Relaxed structures: Au(111) on CaWO4(112) (scheelite structure)

The metal film is strained to fit the substrate, and the learned potential PET-MAD placed it. DFT then relaxed the substrate's upper half and the film's two nearest planes, with the rest of the film rigid.

The strained film alone (56 Au atoms), relaxed in r2SCAN+rVV10:
56
Lattice="-7.3773 0 0 0 -13.4627 0 0 0 29.9928" pbc="T T F"
Au -5.634 -12.782 16.986
Au -3.001 -11.816 16.971
Au -0.365 -10.855 16.982
Au -5.106 -9.895 16.983
Au -2.47 -8.933 16.982
Au -7.21 -7.969 16.988
Au -4.575 -7.009 16.984
Au -1.938 -6.05 16.985
Au -6.68 -5.085 16.987
Au -4.039 -4.125 16.983
Au -1.409 -3.16 16.998
Au -6.153 -2.203 16.985
Au -3.521 -1.238 16.983
Au -0.893 -0.274 16.982
Au -2.516 -13.396 19.425
Au -7.258 -12.438 19.427
Au -4.623 -11.477 19.424
Au -1.991 -10.518 19.424
Au -6.734 -9.555 19.426
Au -4.098 -8.595 19.428
Au -1.464 -7.633 19.426
Au -6.207 -6.671 19.428
Au -3.571 -5.708 19.428
Au -0.935 -4.747 19.431
Au -5.679 -3.784 19.431
Au -3.042 -2.821 19.43
Au -0.407 -1.856 19.43
Au -5.149 -0.899 19.428
Au -4.164 -13.066 21.818
Au -1.529 -12.104 21.818
Au -6.272 -11.143 21.818
Au -3.637 -10.181 21.818
Au -1.002 -9.219 21.818
Au -5.745 -8.258 21.818
Au -3.11 -7.296 21.818
Au -0.475 -6.335 21.818
Au -5.218 -5.373 21.818
Au -2.583 -4.411 21.818
Au -7.326 -3.45 21.818
Au -4.691 -2.488 21.818
Au -2.056 -1.526 21.818
Au -6.799 -0.565 21.818
Au -5.745 -12.745 24.185
Au -3.11 -11.784 24.185
Au -0.475 -10.822 24.185
Au -5.218 -9.861 24.185
Au -2.583 -8.899 24.185
Au -7.326 -7.937 24.185
Au -4.691 -6.976 24.185
Au -2.056 -6.014 24.185
Au -6.799 -5.052 24.185
Au -4.164 -4.091 24.185
Au -1.529 -3.129 24.185
Au -6.272 -2.168 24.185
Au -3.637 -1.206 24.185
Au -1.002 -0.244 24.185

The substrate's slab alone (12 Ca, 48 O and 12 W atoms), relaxed in r2SCAN+rVV10:
72
Lattice="-7.3773 0 0 0 -13.4627 0 0 0 29.9928" pbc="T T F"
O -1.74 -7.587 5.5
O -1.74 -0.855 5.5
O -1.425 -11.318 6.403
O -1.425 -4.587 6.403
O -7.004 -9.097 6.609
O -7.004 -2.366 6.609
O -5.85 -11.704 6.784
O -5.85 -4.973 6.784
W -7.329 -10.735 7.193
W -1.892 -7.398 7.193
W -7.329 -4.004 7.193
W -1.892 -0.667 7.193
Ca -3.603 -10.877 7.294
Ca -5.668 -7.293 7.32
Ca -3.603 -4.145 7.294
Ca -5.668 -0.562 7.32
O -3.421 -13.168 7.413
O -3.421 -6.436 7.413
O -2.31 -9.011 7.883
O -2.31 -2.28 7.883
O -0.388 -13.437 7.971
O -0.388 -6.705 7.971
O -5.164 -9.42 8.538
O -5.164 -2.688 8.538
O -0.259 -10.734 8.974
O -0.259 -4.003 8.974
O -5.17 -13.426 9.501
O -5.17 -6.694 9.501
O -3.374 -11.176 9.597
O -3.374 -4.445 9.597
O -2.223 -7.053 10.017
O -2.223 -0.321 10.017
W -3.689 -12.795 10.288
Ca 0 -12.795 10.288
W -5.533 -9.43 10.288
Ca -1.844 -9.43 10.288
W -3.689 -6.064 10.288
Ca 0 -6.064 10.288
W -5.533 -2.698 10.288
Ca -1.844 -2.698 10.288
O -6.985 -8.433 10.573
O -6.985 -1.702 10.573
O -5.848 -11.045 10.99
O -5.848 -4.313 10.99
O -4.051 -8.801 11.074
O -4.051 -2.069 11.074
O -1.585 -11.49 11.601
O -1.585 -4.759 11.601
O -4.058 -12.806 12.037
O -4.058 -6.075 12.037
O -1.454 -8.787 12.603
O -1.454 -2.056 12.603
O -6.912 -13.21 12.698
O -6.912 -6.479 12.698
O -5.797 -9.053 13.176
O -5.797 -2.322 13.176
Ca -5.618 -11.345 13.288
Ca -3.552 -8.2 13.256
Ca -5.618 -4.614 13.288
Ca -3.552 -1.468 13.256
W -1.892 -11.489 13.383
W -7.329 -8.094 13.386
W -1.892 -4.757 13.383
W -7.329 -1.362 13.386
O -3.37 -10.519 13.791
O -3.37 -3.788 13.791
O -2.22 -13.125 13.967
O -2.22 -6.394 13.967
O -0.419 -10.905 14.174
O -0.419 -4.174 14.174
O -0.114 -7.905 15.078
O -0.114 -1.174 15.078

The strained film alone (56 Au atoms), relaxed in r2SCAN+rVV10:
56
Lattice="-7.3773 0 0 0 -13.4627 0 0 0 29.9928" pbc="T T F"
Au -5.574 -12.642 17.263
Au -2.939 -11.68 17.263
Au -0.304 -10.718 17.263
Au -5.047 -9.757 17.263
Au -2.412 -8.795 17.263
Au -7.155 -7.834 17.263
Au -4.52 -6.872 17.263
Au -1.885 -5.91 17.263
Au -6.628 -4.949 17.263
Au -3.993 -3.987 17.263
Au -1.358 -3.025 17.263
Au -6.101 -2.064 17.263
Au -3.466 -1.102 17.263
Au -0.831 -0.141 17.263
Au -2.425 -13.267 19.709
Au -7.168 -12.306 19.709
Au -4.533 -11.344 19.709
Au -1.898 -10.382 19.709
Au -6.641 -9.421 19.709
Au -4.006 -8.459 19.709
Au -1.371 -7.497 19.709
Au -6.114 -6.536 19.709
Au -3.479 -5.574 19.709
Au -0.844 -4.613 19.709
Au -5.587 -3.651 19.709
Au -2.952 -2.689 19.709
Au -0.317 -1.728 19.709
Au -5.06 -0.766 19.709
Au -4.025 -12.929 22.089
Au -1.39 -11.967 22.089
Au -6.133 -11.006 22.089
Au -3.498 -10.044 22.089
Au -0.863 -9.082 22.089
Au -5.606 -8.121 22.089
Au -2.971 -7.159 22.089
Au -0.336 -6.198 22.089
Au -5.079 -5.236 22.089
Au -2.444 -4.274 22.089
Au -7.187 -3.313 22.089
Au -4.552 -2.351 22.089
Au -1.917 -1.389 22.089
Au -6.66 -0.428 22.089
Au -5.606 -12.608 24.457
Au -2.971 -11.647 24.457
Au -0.336 -10.685 24.457
Au -5.079 -9.723 24.457
Au -2.444 -8.762 24.457
Au -7.187 -7.8 24.457
Au -4.552 -6.839 24.457
Au -1.917 -5.877 24.457
Au -6.66 -4.915 24.457
Au -4.025 -3.954 24.457
Au -1.39 -2.992 24.457
Au -6.133 -2.031 24.457
Au -3.498 -1.069 24.457
Au -0.863 -0.107 24.457
